Relaxed structures from a DFT study of RuCpEt(CO)2 adsorbed on TiN(111), with a full layer of NH in the places of the next N

They can include metastable forms and reference structures, such as a clean host or a free molecule. Learned potentials proposed many of the starting structures, and made any amorphous part.

A slab (C9H22N48O14RuTi48), relaxed in r2SCAN+rVV10 with the first 48 atoms held:
142
Lattice="10.3475 0 0 -5.1737 8.9612 0 0 0 31" pbc="T T F"
O 1.725 0 5
O 6.898 0 5
O -0.862 1.494 5
O 4.311 1.494 5
O 1.725 2.987 5
O 6.898 2.987 5
O -0.862 4.481 5
O 4.311 4.481 5
O -3.449 5.974 5
O 1.725 5.974 5
O -0.862 7.468 5
O 4.311 7.468 5
Ti 3.449 0 5.95
Ti 8.623 0 5.95
Ti 0.862 1.494 5.95
Ti 6.036 1.494 5.95
Ti -1.725 2.987 5.95
Ti 3.449 2.987 5.95
Ti 0.862 4.481 5.95
Ti 6.036 4.481 5.95
Ti -1.725 5.974 5.95
Ti 3.449 5.974 5.95
Ti -4.311 7.468 5.95
Ti 0.862 7.468 5.95
N 0 0 7.17
N 5.174 0 7.17
N 2.587 1.494 7.17
N 7.761 1.494 7.17
N 0 2.987 7.17
N 5.174 2.987 7.17
N -2.587 4.481 7.17
N 2.587 4.481 7.17
N 0 5.974 7.17
N 5.174 5.974 7.17
N -2.587 7.468 7.17
N 2.587 7.468 7.17
Ti 1.725 0 8.389
Ti 6.898 0 8.389
Ti -0.862 1.494 8.389
Ti 4.311 1.494 8.389
Ti 1.725 2.987 8.389
Ti 6.898 2.987 8.389
Ti -0.862 4.481 8.389
Ti 4.311 4.481 8.389
Ti -3.449 5.974 8.389
Ti 1.725 5.974 8.389
Ti -0.862 7.468 8.389
Ti 4.311 7.468 8.389
N 3.45 0.001 9.612
N 8.622 0.001 9.61
N 0.863 1.494 9.61
N 6.035 1.494 9.612
N -1.725 2.987 9.61
N 3.45 2.987 9.612
N 0.863 4.481 9.61
N 6.036 4.48 9.611
N -1.724 5.975 9.61
N 3.449 5.974 9.61
N -4.311 7.468 9.609
N 0.862 7.469 9.611
Ti -0.001 0 10.83
Ti 5.173 0.003 10.843
Ti 2.589 1.496 10.84
Ti 7.764 1.494 10.835
Ti 0.001 2.988 10.831
Ti 5.172 2.987 10.841
Ti -2.585 4.481 10.832
Ti 2.587 4.484 10.835
Ti 0 5.974 10.834
Ti 5.173 5.976 10.83
Ti -2.588 7.465 10.834
Ti 2.588 7.469 10.833
N 1.725 -0.001 12.047
N 9.484 1.494 12.049
N 6.899 2.986 12.049
N -3.447 5.976 12.048
N 1.726 5.974 12.05
N 4.311 7.468 12.049
N 6.9 0.002 12.053
N 4.311 1.496 12.064
N 1.727 2.988 12.052
N -0.862 4.481 12.05
N 4.309 4.481 12.052
N -0.863 7.467 12.052
Ti 3.451 0.004 13.291
Ti 8.621 0.004 13.287
Ti 0.852 1.495 13.271
Ti 6.038 1.5 13.296
Ti -1.727 2.997 13.283
Ti 3.453 2.985 13.305
Ti 0.866 4.477 13.28
Ti 6.043 4.497 13.268
Ti -1.718 5.984 13.29
Ti 3.456 5.973 13.284
Ti -4.311 7.477 13.279
Ti 0.871 7.463 13.278
N -0.001 0.003 14.35
N 2.579 1.49 14.36
N 7.76 1.497 14.361
N -0.001 2.987 14.354
N 5.181 2.997 14.355
N -2.589 4.483 14.351
N 2.587 4.481 14.362
N 0.005 5.971 14.351
N 5.177 5.977 14.354
N -2.588 7.471 14.359
N 2.587 7.466 14.358
N 0.003 8.956 14.35
H 2.419 1.435 15.36
H 7.785 1.506 15.376
H -0.014 2.963 15.368
H 5.272 3.115 15.358
H 2.577 4.491 15.377
H 7.751 4.485 15.365
H 0.023 5.932 15.364
H 5.181 5.997 15.369
H 2.603 7.439 15.372
H -2.625 7.46 15.372
H 0.01 8.871 15.359
H 5.174 8.927 15.364
H 4.239 1.645 16.271
H -0.729 7.339 16.611
H -1.291 4.966 17.159
H -2.742 5.965 17.236
H 6.272 0.256 17.333
C 4.458 1.55 17.326
O -4.341 8.405 17.505
C -0.893 7.039 17.649
C -1.764 5.798 17.698
C 5.545 0.832 17.888
C -3.271 8.547 17.918
H 0.083 6.831 18.099
H 2.851 2.764 18.313
C 3.73 2.145 18.409
Ru -1.586 8.831 18.616
H -1.941 5.46 18.722
C 5.487 0.95 19.299
C 4.36 1.779 19.62
H 6.182 0.523 20.004
C -2.017 7.82 20.104
H 4.053 2.07 20.612
O -2.276 7.224 21.055

A slab (C9H22N48O14RuTi48), relaxed in r2SCAN+rVV10 with the first 48 atoms held:
142
Lattice="10.3475 0 0 -5.1737 8.9612 0 0 0 31" pbc="T T F"
O 1.725 0 5
O 6.898 0 5
O -0.862 1.494 5
O 4.311 1.494 5
O 1.725 2.987 5
O 6.898 2.987 5
O -0.862 4.481 5
O 4.311 4.481 5
O -3.449 5.974 5
O 1.725 5.974 5
O -0.862 7.468 5
O 4.311 7.468 5
Ti 3.449 0 5.95
Ti 8.623 0 5.95
Ti 0.862 1.494 5.95
Ti 6.036 1.494 5.95
Ti -1.725 2.987 5.95
Ti 3.449 2.987 5.95
Ti 0.862 4.481 5.95
Ti 6.036 4.481 5.95
Ti -1.725 5.974 5.95
Ti 3.449 5.974 5.95
Ti -4.311 7.468 5.95
Ti 0.862 7.468 5.95
N 0 0 7.17
N 5.174 0 7.17
N 2.587 1.494 7.17
N 7.761 1.494 7.17
N 0 2.987 7.17
N 5.174 2.987 7.17
N -2.587 4.481 7.17
N 2.587 4.481 7.17
N 0 5.974 7.17
N 5.174 5.974 7.17
N -2.587 7.468 7.17
N 2.587 7.468 7.17
Ti 1.725 0 8.389
Ti 6.898 0 8.389
Ti -0.862 1.494 8.389
Ti 4.311 1.494 8.389
Ti 1.725 2.987 8.389
Ti 6.898 2.987 8.389
Ti -0.862 4.481 8.389
Ti 4.311 4.481 8.389
Ti -3.449 5.974 8.389
Ti 1.725 5.974 8.389
Ti -0.862 7.468 8.389
Ti 4.311 7.468 8.389
N 3.45 0 9.609
N 8.622 -0.001 9.61
N 0.863 1.494 9.609
N 6.036 1.494 9.61
N -1.725 2.988 9.609
N 3.45 2.988 9.612
N 0.863 4.481 9.611
N 6.035 4.481 9.611
N -1.724 5.974 9.611
N 3.449 5.974 9.613
N -4.312 7.467 9.61
N 0.863 7.467 9.611
Ti 0.001 0.003 10.829
Ti 5.174 0.002 10.834
Ti 2.586 1.491 10.831
Ti 7.761 1.495 10.832
Ti -0.002 2.985 10.831
Ti 5.174 2.99 10.838
Ti -2.585 4.481 10.834
Ti 2.589 4.483 10.843
Ti 0.003 5.976 10.838
Ti 5.176 5.973 10.839
Ti -2.586 7.469 10.832
Ti 2.585 7.469 10.84
N 1.725 0.002 12.047
N -0.861 1.495 12.048
N 4.312 1.492 12.049
N 1.723 2.985 12.047
N -0.863 4.48 12.049
N 4.311 7.467 12.049
N 6.898 -0.001 12.051
N 6.898 2.99 12.052
N 4.313 4.483 12.061
N -3.449 5.973 12.051
N 1.726 5.976 12.061
N -0.86 7.469 12.052
Ti 3.456 0.003 13.282
Ti 8.632 0.009 13.273
Ti 0.868 1.503 13.284
Ti 6.049 1.49 13.278
Ti -1.725 2.994 13.282
Ti 3.457 2.983 13.28
Ti 0.855 4.486 13.28
Ti 6.032 4.486 13.3
Ti -1.734 5.983 13.278
Ti 3.448 5.973 13.304
Ti -4.308 7.48 13.273
Ti 0.868 7.467 13.3
N 7.763 1.496 14.348
N 2.582 4.472 14.345
N -2.586 7.471 14.347
N 0.001 0.002 14.354
N 5.177 0.002 14.359
N 2.589 1.495 14.358
N 0.001 2.99 14.358
N 5.174 2.984 14.359
N -2.587 4.484 14.359
N -0.004 5.973 14.359
N 5.176 5.983 14.36
N 2.594 7.474 14.36
H 2.498 4.324 15.343
H 0 0 15.369
H 5.163 0.001 15.374
H 2.578 1.454 15.372
H 7.779 1.48 15.362
H 5.206 2.886 15.369
H -0.028 2.96 15.372
H -2.581 4.471 15.374
H -0.103 5.953 15.369
H 5.208 6.096 15.368
H -2.609 7.482 15.36
H 2.675 7.557 15.368
H 4.238 4.658 16.578
H 1.922 5.986 16.582
O 8.31 0.829 17.526
C 3.714 5.003 17.459
C 2.486 5.705 17.461
O -3.464 7.709 17.481
C 5.802 7.463 17.802
C 3.51 8.743 17.834
Ru 4.09 7.074 18.372
C 4.13 4.832 18.82
C 2.133 5.976 18.824
H 5.019 4.318 19.153
H 1.243 6.484 19.16
C 3.142 5.421 19.65
H 10.134 0.072 20.063
C 4.649 8.002 20.237
H -3.669 7.249 20.436
H 3.173 5.476 20.727
H 3.725 8.044 20.82
C 5.737 7.255 20.988
H 5.471 6.214 21.184
H -4.415 7.726 21.959

A slab (C9H22N48O14RuTi48), relaxed in r2SCAN+rVV10 with the first 48 atoms held:
142
Lattice="10.3475 0 0 -5.1737 8.9612 0 0 0 31" pbc="T T F"
O 1.725 0 5
O 6.898 0 5
O -0.862 1.494 5
O 4.311 1.494 5
O 1.725 2.987 5
O 6.898 2.987 5
O -0.862 4.481 5
O 4.311 4.481 5
O -3.449 5.974 5
O 1.725 5.974 5
O -0.862 7.468 5
O 4.311 7.468 5
Ti 3.449 0 5.95
Ti 8.623 0 5.95
Ti 0.862 1.494 5.95
Ti 6.036 1.494 5.95
Ti -1.725 2.987 5.95
Ti 3.449 2.987 5.95
Ti 0.862 4.481 5.95
Ti 6.036 4.481 5.95
Ti -1.725 5.974 5.95
Ti 3.449 5.974 5.95
Ti -4.311 7.468 5.95
Ti 0.862 7.468 5.95
N 0 0 7.17
N 5.174 0 7.17
N 2.587 1.494 7.17
N 7.761 1.494 7.17
N 0 2.987 7.17
N 5.174 2.987 7.17
N -2.587 4.481 7.17
N 2.587 4.481 7.17
N 0 5.974 7.17
N 5.174 5.974 7.17
N -2.587 7.468 7.17
N 2.587 7.468 7.17
Ti 1.725 0 8.389
Ti 6.898 0 8.389
Ti -0.862 1.494 8.389
Ti 4.311 1.494 8.389
Ti 1.725 2.987 8.389
Ti 6.898 2.987 8.389
Ti -0.862 4.481 8.389
Ti 4.311 4.481 8.389
Ti -3.449 5.974 8.389
Ti 1.725 5.974 8.389
Ti -0.862 7.468 8.389
Ti 4.311 7.468 8.389
N 3.449 -0.001 9.611
N 8.623 0 9.61
N 0.862 1.493 9.609
N 6.036 1.494 9.61
N -1.725 2.988 9.611
N 3.45 2.988 9.61
N 0.862 4.482 9.61
N 6.037 4.481 9.612
N -1.725 5.974 9.612
N 3.45 5.975 9.611
N -4.311 7.467 9.612
N 0.862 7.467 9.611
Ti -0.001 0.004 10.834
Ti 5.175 0.001 10.832
Ti 2.587 1.496 10.83
Ti 7.761 1.493 10.831
Ti 0.001 2.989 10.831
Ti 5.173 2.986 10.834
Ti -2.586 4.484 10.841
Ti 2.586 4.481 10.832
Ti 0.003 5.974 10.835
Ti 5.177 5.975 10.842
Ti -2.586 7.466 10.841
Ti 2.587 7.469 10.834
N 1.724 0.001 12.048
N -0.861 1.492 12.049
N 4.313 1.496 12.048
N 1.725 2.988 12.049
N 6.898 2.987 12.049
N 1.723 5.974 12.05
N 6.899 0 12.05
N -0.861 4.483 12.052
N 4.312 4.479 12.052
N -3.447 5.974 12.064
N -0.862 7.466 12.052
N 4.312 7.47 12.053
Ti 3.456 0.016 13.27
Ti 0.87 1.495 13.28
Ti 6.045 1.499 13.282
Ti -1.714 2.981 13.271
Ti 3.454 2.995 13.285
Ti 0.859 4.482 13.284
Ti 6.042 4.484 13.296
Ti -1.726 5.98 13.304
Ti 3.441 5.977 13.276
Ti -4.309 7.471 13.293
Ti 0.857 7.474 13.283
Ti 3.454 8.958 13.29
N 2.591 1.495 14.349
N 0.004 0 14.359
N 5.175 0.004 14.354
N 7.763 1.496 14.352
N 0.001 2.985 14.355
N 5.177 2.988 14.36
N -2.582 4.472 14.356
N 2.586 4.482 14.357
N 0 5.976 14.363
N 5.168 5.974 14.352
N -2.584 7.479 14.359
N 2.583 7.466 14.352
H 0.011 0.015 15.373
H 5.163 0.011 15.369
H 2.558 1.505 15.362
H 7.764 1.479 15.365
H 5.17 2.948 15.374
H 0.021 2.951 15.369
H 7.825 4.329 15.358
H 2.559 4.463 15.372
H 0.014 5.956 15.377
H 5.07 5.969 15.36
H 2.547 7.45 15.365
H -2.548 7.631 15.361
H -3.33 5.988 16.234
H 4.17 7.391 16.642
H 7.523 0.058 17.189
H 9.088 0.866 17.189
C 6.92 5.899 17.307
O 1.632 1.184 17.456
H 4.947 4.89 17.541
C 8.495 0.102 17.699
C 4.006 7.709 17.675
C 1.274 0.17 17.878
C 5.837 5.296 17.999
H -1.537 6.816 18.084
H 3.375 6.96 18.163
C -2.477 6.326 18.29
Ru 5.938 7.512 18.602
H 8.312 0.454 18.716
C 6.093 5.365 19.391
C -2.98 5.999 19.569
C 5.268 8.385 20.088
H 5.459 4.985 20.175
H -2.495 6.189 20.514
O 4.874 8.908 21.036

A slab (C9H22N48O14RuTi48), relaxed in r2SCAN+rVV10 with the first 48 atoms held:
142
Lattice="10.3475 0 0 -5.1737 8.9612 0 0 0 31" pbc="T T F"
O 1.725 0 5
O 6.898 0 5
O -0.862 1.494 5
O 4.311 1.494 5
O 1.725 2.987 5
O 6.898 2.987 5
O -0.862 4.481 5
O 4.311 4.481 5
O -3.449 5.974 5
O 1.725 5.974 5
O -0.862 7.468 5
O 4.311 7.468 5
Ti 3.449 0 5.95
Ti 8.623 0 5.95
Ti 0.862 1.494 5.95
Ti 6.036 1.494 5.95
Ti -1.725 2.987 5.95
Ti 3.449 2.987 5.95
Ti 0.862 4.481 5.95
Ti 6.036 4.481 5.95
Ti -1.725 5.974 5.95
Ti 3.449 5.974 5.95
Ti -4.311 7.468 5.95
Ti 0.862 7.468 5.95
N 0 0 7.17
N 5.174 0 7.17
N 2.587 1.494 7.17
N 7.761 1.494 7.17
N 0 2.987 7.17
N 5.174 2.987 7.17
N -2.587 4.481 7.17
N 2.587 4.481 7.17
N 0 5.974 7.17
N 5.174 5.974 7.17
N -2.587 7.468 7.17
N 2.587 7.468 7.17
Ti 1.725 0 8.389
Ti 6.898 0 8.389
Ti -0.862 1.494 8.389
Ti 4.311 1.494 8.389
Ti 1.725 2.987 8.389
Ti 6.898 2.987 8.389
Ti -0.862 4.481 8.389
Ti 4.311 4.481 8.389
Ti -3.449 5.974 8.389
Ti 1.725 5.974 8.389
Ti -0.862 7.468 8.389
Ti 4.311 7.468 8.389
N 3.448 0.002 9.611
N 8.623 0.001 9.609
N 0.863 1.494 9.612
N 6.035 1.494 9.61
N -1.724 2.987 9.61
N 3.449 2.987 9.613
N 0.864 4.479 9.612
N 6.035 4.48 9.61
N -1.724 5.975 9.61
N 3.449 5.973 9.611
N -4.311 7.469 9.61
N 0.862 7.467 9.61
Ti 5.174 0.001 10.833
Ti 2.586 1.497 10.845
Ti 7.762 1.493 10.829
Ti 0.002 2.988 10.839
Ti 5.177 2.989 10.84
Ti -2.586 4.482 10.83
Ti 2.586 4.48 10.844
Ti -0.002 5.976 10.832
Ti 5.175 5.974 10.833
Ti -2.587 7.466 10.831
Ti 2.588 7.47 10.83
Ti 5.172 8.96 10.833
N 6.9 0 12.048
N -0.862 1.492 12.05
N 6.897 2.988 12.048
N -0.862 4.483 12.049
N -3.448 5.974 12.049
N 1.723 5.974 12.049
N -0.863 7.467 12.049
N 4.312 7.47 12.047
N 1.724 0.001 12.05
N 4.311 1.495 12.056
N 1.725 2.987 12.066
N 4.312 4.479 12.056
Ti 8.625 0.007 13.285
Ti 0.861 1.5 13.297
Ti 6.034 1.492 13.281
Ti 3.451 2.99 13.311
Ti 8.608 2.991 13.265
Ti 0.863 4.479 13.294
Ti 6.035 4.492 13.285
Ti -1.722 5.975 13.285
Ti 3.462 5.986 13.272
Ti -4.304 7.48 13.277
Ti 0.872 7.461 13.277
Ti -1.716 8.957 13.284
N 0.007 8.954 14.342
N 0 0.002 14.359
N 2.588 1.485 14.36
N 7.758 1.496 14.355
N -0.009 2.987 14.357
N 5.178 2.987 14.363
N 2.591 4.491 14.353
N 7.76 4.479 14.357
N 0.003 5.972 14.36
N 5.176 5.98 14.355
N -2.583 7.468 14.354
N 2.59 7.467 14.355
H 2.576 1.394 15.371
H 7.746 1.484 15.369
H -0.206 2.977 15.352
H 5.254 2.966 15.375
H 7.749 4.481 15.371
H 2.604 4.625 15.356
H -0.012 5.978 15.375
H 5.196 6.023 15.369
H -2.624 7.449 15.367
H 2.588 7.466 15.37
H 0.021 8.906 15.355
H 5.174 8.908 15.372
H 1.528 3.092 16.307
H 4.335 1.314 16.545
H 3.929 3.851 17.187
C 1.803 3.219 17.345
H 6.625 1.217 17.547
O -3.843 8.05 17.468
H -0.634 8.813 17.501
C 4.479 0.941 17.562
C 3.073 3.641 17.813
C 1.862 0.02 17.899
C 5.759 1.499 18.162
H 5.749 2.59 18.223
H -0.069 2.71 18.471
C 0.963 3.026 18.49
Ru 2.682 1.519 18.597
H 5.939 1.119 19.169
C 3.042 3.688 19.23
C 1.722 3.313 19.647
H 3.853 3.984 19.877
C 3.286 0.522 20.033
H 1.374 3.261 20.667
O -1.513 8.87 20.934

A slab (C9H22N48O14RuTi48), relaxed in rev-vdW-DF2 with the first 48 atoms held:
142
Lattice="10.362 0 0 -5.181 8.9737 0 0 0 31.0434" pbc="T T F"
O 1.727 0 5.007
O 6.908 0 5.007
O -0.863 1.496 5.007
O 4.317 1.496 5.007
O 1.727 2.991 5.007
O 6.908 2.991 5.007
O -0.863 4.487 5.007
O 4.317 4.487 5.007
O -3.454 5.982 5.007
O 1.727 5.982 5.007
O -0.863 7.479 5.007
O 4.317 7.479 5.007
Ti 3.454 0 5.958
Ti 8.635 0 5.958
Ti 0.863 1.496 5.958
Ti 6.045 1.496 5.958
Ti -1.727 2.991 5.958
Ti 3.454 2.991 5.958
Ti 0.863 4.487 5.958
Ti 6.045 4.487 5.958
Ti -1.727 5.982 5.958
Ti 3.454 5.982 5.958
Ti -4.317 7.479 5.958
Ti 0.863 7.479 5.958
N 0 0 7.18
N 5.181 0 7.18
N 2.591 1.496 7.18
N 7.772 1.496 7.18
N 0 2.991 7.18
N 5.181 2.991 7.18
N -2.591 4.487 7.18
N 2.591 4.487 7.18
N 0 5.982 7.18
N 5.181 5.982 7.18
N -2.591 7.479 7.18
N 2.591 7.479 7.18
Ti 1.727 0 8.401
Ti 6.908 0 8.401
Ti -0.863 1.496 8.401
Ti 4.317 1.496 8.401
Ti 1.727 2.991 8.401
Ti 6.908 2.991 8.401
Ti -0.863 4.487 8.401
Ti 4.317 4.487 8.401
Ti -3.454 5.982 8.401
Ti 1.727 5.982 8.401
Ti -0.863 7.479 8.401
Ti 4.317 7.479 8.401
N 3.455 0.001 9.625
N 8.634 0.001 9.623
N 0.865 1.496 9.623
N 6.044 1.496 9.625
N -1.727 2.991 9.623
N 3.455 2.991 9.625
N 0.864 4.487 9.623
N 6.044 4.487 9.624
N -1.726 5.984 9.623
N 3.454 5.983 9.623
N -4.317 7.479 9.622
N 0.863 7.479 9.624
Ti 0 0.001 10.846
Ti 0.001 2.993 10.848
Ti -2.588 4.488 10.848
Ti 0.001 5.982 10.849
Ti 5.181 5.985 10.846
Ti -2.591 7.477 10.85
Ti 2.592 7.48 10.849
Ti 5.181 0.004 10.858
Ti 2.593 1.499 10.855
Ti 7.775 1.496 10.851
Ti 5.18 2.992 10.857
Ti 2.591 4.49 10.851
N 1.727 0 12.064
N 6.909 0.002 12.069
N 4.317 1.498 12.079
N 9.497 1.496 12.065
N 1.729 2.993 12.068
N 6.909 2.991 12.066
N -0.863 4.488 12.066
N 4.316 4.487 12.068
N -3.452 5.985 12.064
N 1.729 5.982 12.066
N -0.864 7.478 12.067
N 4.317 7.479 12.065
Ti 3.455 0.004 13.306
Ti 8.632 0.002 13.301
Ti 0.853 1.496 13.287
Ti 6.046 1.501 13.313
Ti -1.729 2.999 13.298
Ti 3.457 2.99 13.319
Ti 0.867 4.482 13.297
Ti 6.051 4.502 13.284
Ti -1.721 5.991 13.303
Ti 3.46 5.981 13.298
Ti -4.318 7.487 13.295
Ti 0.872 7.472 13.292
N -0.001 0.003 14.377
N 2.583 1.492 14.385
N 7.77 1.499 14.388
N -0.001 2.991 14.381
N 5.187 3 14.381
N -2.592 4.49 14.377
N 2.591 4.486 14.389
N 0.004 5.981 14.378
N 5.184 5.985 14.38
N -2.591 7.482 14.383
N 2.59 7.476 14.384
N 0.003 8.968 14.376
H 2.44 1.451 15.397
H 7.797 1.505 15.412
H -0.013 2.969 15.405
H 5.271 3.114 15.394
H 2.581 4.5 15.413
H 7.766 4.493 15.401
H 0.019 5.949 15.4
H 5.184 6.001 15.405
H -2.627 7.473 15.406
H 2.608 7.452 15.407
H 0.017 8.873 15.393
H 5.179 8.947 15.4
H 4.27 1.624 16.358
H -0.792 7.321 16.744
H -1.423 4.958 17.335
C 4.473 1.537 17.424
H -2.858 6.003 17.351
H 6.266 0.194 17.475
O -4.414 8.53 17.605
C -1.892 5.82 17.847
C -0.981 7.038 17.792
C 5.538 0.797 18.014
C -3.333 8.633 18.024
H -0.011 6.808 18.262
H 2.879 2.818 18.37
C 3.745 2.171 18.49
Ru -1.634 8.874 18.732
H -2.106 5.505 18.88
C 5.464 0.943 19.428
C 4.351 1.809 19.72
H 6.145 0.509 20.154
C -2.105 7.891 20.237
H 4.037 2.129 20.71
O -2.39 7.314 21.203

A slab (C9H22N48O14RuTi48), relaxed in vdW-DF2 with the first 48 atoms held:
142
Lattice="10.6041 0 0 -5.3021 9.1834 0 0 0 31.7688" pbc="T T F"
O 1.768 0 5.124
O 7.069 0 5.124
O -0.883 1.531 5.124
O 4.418 1.531 5.124
O 1.768 3.061 5.124
O 7.069 3.061 5.124
O -0.883 4.592 5.124
O 4.418 4.592 5.124
O -3.535 6.122 5.124
O 1.768 6.122 5.124
O -0.883 7.653 5.124
O 4.418 7.653 5.124
Ti 3.534 0 6.098
Ti 8.837 0 6.098
Ti 0.883 1.531 6.098
Ti 6.186 1.531 6.098
Ti -1.768 3.061 6.098
Ti 3.534 3.061 6.098
Ti 0.883 4.592 6.098
Ti 6.186 4.592 6.098
Ti -1.768 6.122 6.098
Ti 3.534 6.122 6.098
Ti -4.418 7.653 6.098
Ti 0.883 7.653 6.098
N 0 0 7.348
N 5.302 0 7.348
N 2.651 1.531 7.348
N 7.953 1.531 7.348
N 0 3.061 7.348
N 5.302 3.061 7.348
N -2.651 4.592 7.348
N 2.651 4.592 7.348
N 0 6.122 7.348
N 5.302 6.122 7.348
N -2.651 7.653 7.348
N 2.651 7.653 7.348
Ti 1.768 0 8.597
Ti 7.069 0 8.597
Ti -0.883 1.531 8.597
Ti 4.418 1.531 8.597
Ti 1.768 3.061 8.597
Ti 7.069 3.061 8.597
Ti -0.883 4.592 8.597
Ti 4.418 4.592 8.597
Ti -3.535 6.122 8.597
Ti 1.768 6.122 8.597
Ti -0.883 7.653 8.597
Ti 4.418 7.653 8.597
N 3.535 0.001 9.848
N 8.837 0.001 9.847
N 0.885 1.531 9.847
N 6.186 1.531 9.849
N -1.767 3.061 9.847
N 3.536 3.061 9.849
N 0.885 4.592 9.847
N 6.186 4.591 9.847
N -1.767 6.123 9.847
N 3.535 6.123 9.847
N -4.418 7.653 9.846
N 0.884 7.654 9.848
Ti 0.001 0.001 11.1
Ti 5.302 0.003 11.109
Ti 2.653 1.534 11.107
Ti 7.957 1.531 11.104
Ti 0.002 3.062 11.1
Ti 5.302 3.062 11.107
Ti -2.649 4.592 11.1
Ti 2.653 4.595 11.103
Ti 0.001 6.122 11.102
Ti 5.302 6.124 11.098
Ti -2.651 7.651 11.102
Ti 2.653 7.655 11.102
N 1.768 -0.001 12.343
N 7.072 0.001 12.348
N -0.884 1.53 12.345
N 1.77 3.061 12.346
N 7.071 3.06 12.345
N -0.883 4.591 12.344
N 4.418 4.592 12.346
N -3.533 6.123 12.342
N 1.77 6.122 12.344
N -0.884 7.652 12.345
N 4.419 7.653 12.345
N 4.419 1.532 12.354
Ti 3.536 0.002 13.618
Ti 8.836 0.003 13.62
Ti 0.876 1.53 13.606
Ti 6.188 1.535 13.623
Ti -1.767 3.069 13.614
Ti 3.539 3.058 13.63
Ti 0.889 4.587 13.61
Ti 6.192 4.605 13.601
Ti -1.761 6.13 13.618
Ti 3.541 6.12 13.614
Ti 0.892 7.65 13.609
Ti -4.419 7.66 13.61
N 0 0.001 14.693
N 2.647 1.527 14.698
N 7.952 1.533 14.701
N 0 3.061 14.694
N 5.309 3.068 14.694
N -2.651 4.594 14.692
N 2.652 4.59 14.7
N 0.005 6.118 14.686
N 5.306 6.124 14.694
N -2.65 7.654 14.695
N 2.651 7.65 14.698
N 0.002 9.179 14.689
H 2.559 1.498 15.713
H 7.973 1.544 15.72
H -0.005 3.046 15.714
H 5.373 3.146 15.707
H 2.644 4.601 15.72
H 7.948 4.595 15.711
H 0.024 6.093 15.704
H 5.309 6.138 15.714
H -2.685 7.645 15.713
H 2.664 7.632 15.717
H -0.005 9.132 15.705
H -5.289 9.161 15.712
H 4.358 1.801 16.954
H -0.675 7.418 17.135
H 6.436 0.261 17.695
H -1.237 5.021 17.673
H -2.687 6.023 17.782
O -4.282 8.654 17.946
C 4.666 1.6 17.968
C -1.702 5.849 18.228
C -0.818 7.101 18.169
C 5.776 0.798 18.362
C -3.221 8.732 18.419
H 0.161 6.898 18.61
C 4.066 2.139 19.166
H 3.217 2.804 19.201
Ru -1.506 8.941 19.189
H -1.858 5.505 19.253
C 5.846 0.792 19.787
C 4.79 1.643 20.279
H 6.592 0.295 20.387
C -1.985 7.911 20.703
H 4.589 1.862 21.316
O -2.268 7.317 21.661
